Relaxed structures: P-3m1 MgO2H2(0001) on P63mc BeO(0001)A

3 cells of MgO2H2(0001) on 4 of BeO(0001)A, with [01-10] along [11-20]; the film is strained by −0.5% and −0.5% in the plane and +0.4% along its normal. The learned potential PET-MAD placed the film on the substrate, for up to three pairs of terminations. DFT then relaxed up to 6 Å on each side of the interface, with the rest of the substrate held and the rest of the film rigid, and the same atoms of each slab alone.

The interface (36 Be, 24 H, 12 Mg and 60 O atoms), relaxed in r2SCAN+rVV10:
132
Lattice="5.3774 0 0 -2.6887 4.657 0 0 0 51.2" pbc="T T F"
Be -1.344 2.332 6.802
O 4.033 0.873 7.368
O -0.081 3.062 7.368
O 2.77 3.061 7.367
O 1.344 0.78 7.524
Be 1.344 3.884 7.758
Be 0.093 1.503 8.021
Be 2.596 1.503 8.019
Be -1.345 3.991 8.019
O 1.343 3.883 9.508
O -0.001 1.554 9.633
O 2.688 1.554 9.632
O -1.346 3.882 9.631
Be 4.032 0.77 10.13
Be 0.007 3.111 10.131
Be 2.68 3.111 10.131
Be 1.344 0.777 10.165
O 1.344 0.776 11.781
O 4.033 0.776 11.781
O 0 3.105 11.781
O 2.689 3.105 11.781
Be 0 1.552 12.314
Be 2.689 1.552 12.314
Be -1.344 3.881 12.314
Be 1.344 3.881 12.314
O 0 1.552 13.964
O 2.689 1.552 13.964
O -1.344 3.881 13.964
O 1.344 3.881 13.964
Be 1.344 0.776 14.497
Be 4.033 0.776 14.497
Be 0 3.105 14.497
Be 2.689 3.105 14.497
O 1.344 0.776 16.147
O 4.033 0.776 16.147
O 0 3.105 16.147
O 2.689 3.105 16.147
Be 0 1.552 16.68
Be 2.689 1.552 16.68
Be -1.344 3.881 16.68
Be 1.344 3.881 16.68
O 0 1.552 18.331
O 2.689 1.552 18.331
O -1.344 3.881 18.331
O 1.344 3.881 18.331
Be 1.344 0.776 18.864
Be 4.033 0.776 18.864
Be 0 3.105 18.864
Be 2.689 3.105 18.864
O 1.344 0.776 20.514
O 4.033 0.776 20.514
O 0 3.105 20.514
O 2.689 3.105 20.514
Be 0 1.552 21.047
Be 2.689 1.552 21.047
Be -1.344 3.881 21.047
Be 1.344 3.881 21.047
O 2.685 1.548 22.69
O 0.005 1.55 22.689
O -1.345 3.886 22.689
O 1.345 3.881 22.679
Be 1.344 0.775 23.168
Be 4.036 0.745 23.262
Be 0.026 3.121 23.263
Be 2.662 3.119 23.261
O 1.345 0.775 24.884
O 4.038 0.832 24.87
O -0.05 3.08 24.871
O 2.735 3.073 24.868
Be -0.027 1.566 25.136
Be 2.714 1.57 25.121
Be -1.342 3.849 25.133
H 3.566 0.455 26.603
H 0.509 2.849 26.61
H 2.656 3.649 26.608
O 0.459 2.351 27.441
O 3.108 3.842 27.444
O 3.184 0.726 27.452
Mg 1.354 0.756 28.375
Mg 4.042 2.308 28.493
Mg 1.353 3.862 28.656
O -0.402 0.78 29.553
O 2.252 2.266 29.552
O -0.478 3.879 29.553
H -0.203 0.875 30.489
H 2.233 2.047 30.488
H -0.66 4.002 30.489
H 3.317 0.69 31.141
H 0.425 2.492 31.141
H 3.001 3.742 31.141
O 3.145 0.756 32.085
O 0.456 2.308 32.085
O 3.145 3.86 32.085
Mg 1.352 0.755 33.127
Mg 4.041 2.308 33.127
Mg 1.352 3.86 33.127
O 4.936 0.755 34.17
O 2.247 2.307 34.17
O -0.441 3.859 34.17
H 4.938 0.753 35.134
H 2.249 2.306 35.134
H -0.439 3.858 35.134
H 3.146 0.755 35.712
H 0.458 2.308 35.712
H 3.146 3.86 35.712
O 3.145 0.756 36.676
O 0.456 2.308 36.676
O 3.145 3.86 36.676
Mg 1.352 0.755 37.719
Mg 4.041 2.308 37.719
Mg 1.352 3.86 37.719
O 4.936 0.755 38.761
O 2.247 2.307 38.761
O -0.441 3.859 38.761
H 4.938 0.753 39.726
H 2.249 2.306 39.726
H -0.439 3.858 39.726
H 3.14 0.754 40.354
H 0.451 2.306 40.354
H 3.14 3.858 40.354
O 3.144 0.754 41.313
O 0.456 2.307 41.313
O 3.144 3.859 41.313
Mg 1.351 0.755 42.361
Mg 4.039 2.307 42.361
Mg 1.351 3.86 42.361
O 4.935 0.754 43.388
O 2.246 2.307 43.388
O -0.443 3.859 43.388
H 4.943 0.748 44.343
H 2.255 2.301 44.343
H -0.434 3.853 44.343

The strained slab of P-3m1 MgO2H2(0001) alone (24 H, 12 Mg and 24 O atoms), relaxed in r2SCAN+rVV10:
60
Lattice="5.3774 0 0 -2.6887 4.657 0 0 0 32" pbc="T T F"
H 3.148 0.747 7.077
H 0.459 2.3 7.077
H 3.148 3.852 7.077
O 3.146 0.749 8.032
O 0.457 2.301 8.032
O 3.146 3.853 8.032
Mg 1.353 0.749 9.067
Mg 4.042 2.301 9.067
Mg 1.353 3.853 9.067
O 4.938 0.749 10.113
O 2.249 2.301 10.113
O -0.439 3.853 10.113
H 4.937 0.749 11.074
H 2.248 2.301 11.074
H -0.44 3.854 11.074
H 3.144 0.75 11.698
H 0.456 2.302 11.698
H 3.144 3.855 11.698
O 3.145 0.751 12.659
O 0.456 2.303 12.659
O 3.145 3.855 12.659
Mg 1.353 0.75 13.701
Mg 4.041 2.303 13.701
Mg 1.352 3.855 13.701
O 4.936 0.75 14.744
O 2.248 2.302 14.744
O -0.441 3.855 14.744
H 4.938 0.748 15.709
H 2.25 2.301 15.709
H -0.439 3.853 15.709
H 3.147 0.75 16.286
H 0.458 2.303 16.286
H 3.147 3.855 16.286
O 3.145 0.751 17.251
O 0.456 2.303 17.251
O 3.145 3.855 17.251
Mg 1.353 0.75 18.293
Mg 4.041 2.303 18.293
Mg 1.352 3.855 18.293
O 4.936 0.75 19.335
O 2.248 2.302 19.335
O -0.441 3.855 19.335
H 4.938 0.748 20.3
H 2.25 2.301 20.3
H -0.439 3.853 20.3
H 3.14 0.749 20.928
H 0.452 2.301 20.928
H 3.14 3.854 20.928
O 3.145 0.75 21.887
O 0.456 2.302 21.887
O 3.145 3.854 21.887
Mg 1.351 0.75 22.935
Mg 4.04 2.303 22.935
Mg 1.351 3.855 22.935
O 4.935 0.75 23.963
O 2.246 2.302 23.963
O -0.442 3.854 23.963
H 4.944 0.744 24.918
H 2.255 2.296 24.918
H -0.434 3.848 24.918

The interface (36 Be, 24 H, 12 Mg and 60 O atoms), relaxed in r2SCAN+rVV10:
132
Lattice="5.3774 0 0 -2.6887 4.657 0 0 0 51.84" pbc="T T F"
O 1.344 0.777 6.693
O -0.002 3.108 6.693
O 2.69 3.108 6.692
Be -1.345 3.884 7.097
Be 0.241 1.694 7.213
Be 2.448 1.693 7.21
Be 1.344 3.609 7.208
O -0.014 1.545 8.789
O 2.703 1.545 8.789
O -1.345 3.882 8.838
O 1.344 3.898 8.788
Be 1.344 0.745 9.347
Be 4.033 0.777 9.344
Be -0.028 3.122 9.346
Be 2.716 3.122 9.347
O 1.344 0.776 10.981
O 4.033 0.776 10.981
O 0 3.105 10.981
O 2.689 3.105 10.981
Be 0 1.552 11.514
Be 2.689 1.552 11.514
Be -1.344 3.881 11.514
Be 1.344 3.881 11.514
O 0 1.552 13.164
O 2.689 1.552 13.164
O -1.344 3.881 13.164
O 1.344 3.881 13.164
Be 1.344 0.776 13.697
Be 4.033 0.776 13.697
Be 0 3.105 13.697
Be 2.689 3.105 13.697
O 1.344 0.776 15.347
O 4.033 0.776 15.347
O 0 3.105 15.347
O 2.689 3.105 15.347
Be 0 1.552 15.88
Be 2.689 1.552 15.88
Be -1.344 3.881 15.88
Be 1.344 3.881 15.88
O 0 1.552 17.53
O 2.689 1.552 17.53
O -1.344 3.881 17.53
O 1.344 3.881 17.53
Be 1.344 0.776 18.064
Be 4.033 0.776 18.064
Be 0 3.105 18.064
Be 2.689 3.105 18.064
O 1.344 0.776 19.714
O 4.033 0.776 19.714
O 0 3.105 19.714
O 2.689 3.105 19.714
Be 0 1.552 20.247
Be 2.689 1.552 20.247
Be -1.344 3.881 20.247
Be 1.344 3.881 20.247
O 0.015 1.542 21.903
O 2.672 1.542 21.903
O -1.345 3.897 21.903
O 1.344 3.879 21.862
Be 4.032 0.789 22.389
Be -0.014 3.095 22.39
Be 2.701 3.095 22.389
Be 1.344 0.774 22.577
O 4.031 0.732 23.997
O 0.034 3.121 23.999
O 2.653 3.123 23.999
Be 1.343 3.878 24.194
O 1.344 0.773 24.437
Be -0.19 1.655 24.762
Be 2.874 1.659 24.762
Be -1.343 3.659 24.764
O 4.031 2.322 25.752
H 3.351 1.039 27.347
H 0.017 2.303 27.35
H 3.301 3.437 27.349
O 3.14 0.727 28.229
O 0.39 2.257 28.232
O 3.13 3.767 28.233
Mg 1.323 0.698 29.191
Mg 1.325 3.802 29.217
Mg 4.013 2.251 29.407
O 4.929 0.671 30.324
O 2.185 2.246 30.324
O -0.454 3.836 30.325
H 5.042 0.521 31.267
H 2.002 2.216 31.268
H -0.386 4.003 31.269
H 3.209 0.807 31.915
H 0.278 2.266 31.915
H 3.167 3.657 31.915
O 3.115 0.692 32.865
O 0.426 2.244 32.865
O 3.115 3.796 32.865
Mg 1.322 0.692 33.907
Mg 4.011 2.244 33.907
Mg 1.322 3.796 33.907
O 4.906 0.691 34.95
O 2.217 2.243 34.95
O -0.472 3.796 34.95
H 4.908 0.689 35.914
H 2.219 2.242 35.914
H -0.47 3.794 35.914
H 3.116 0.691 36.492
H 0.427 2.244 36.492
H 3.116 3.796 36.492
O 3.115 0.692 37.456
O 0.426 2.244 37.456
O 3.115 3.796 37.456
Mg 1.322 0.692 38.499
Mg 4.011 2.244 38.499
Mg 1.322 3.796 38.499
O 4.906 0.691 39.541
O 2.217 2.243 39.541
O -0.472 3.796 39.541
H 4.908 0.689 40.506
H 2.219 2.242 40.506
H -0.47 3.794 40.506
H 3.11 0.69 41.134
H 0.421 2.242 41.134
H 3.11 3.795 41.134
O 3.114 0.691 42.093
O 0.425 2.243 42.093
O 3.114 3.795 42.093
Mg 1.32 0.691 43.141
Mg 4.009 2.244 43.141
Mg 1.32 3.796 43.141
O 4.904 0.691 44.169
O 2.216 2.243 44.169
O -0.473 3.795 44.169
H 4.913 0.685 45.123
H 2.224 2.237 45.123
H -0.464 3.789 45.123
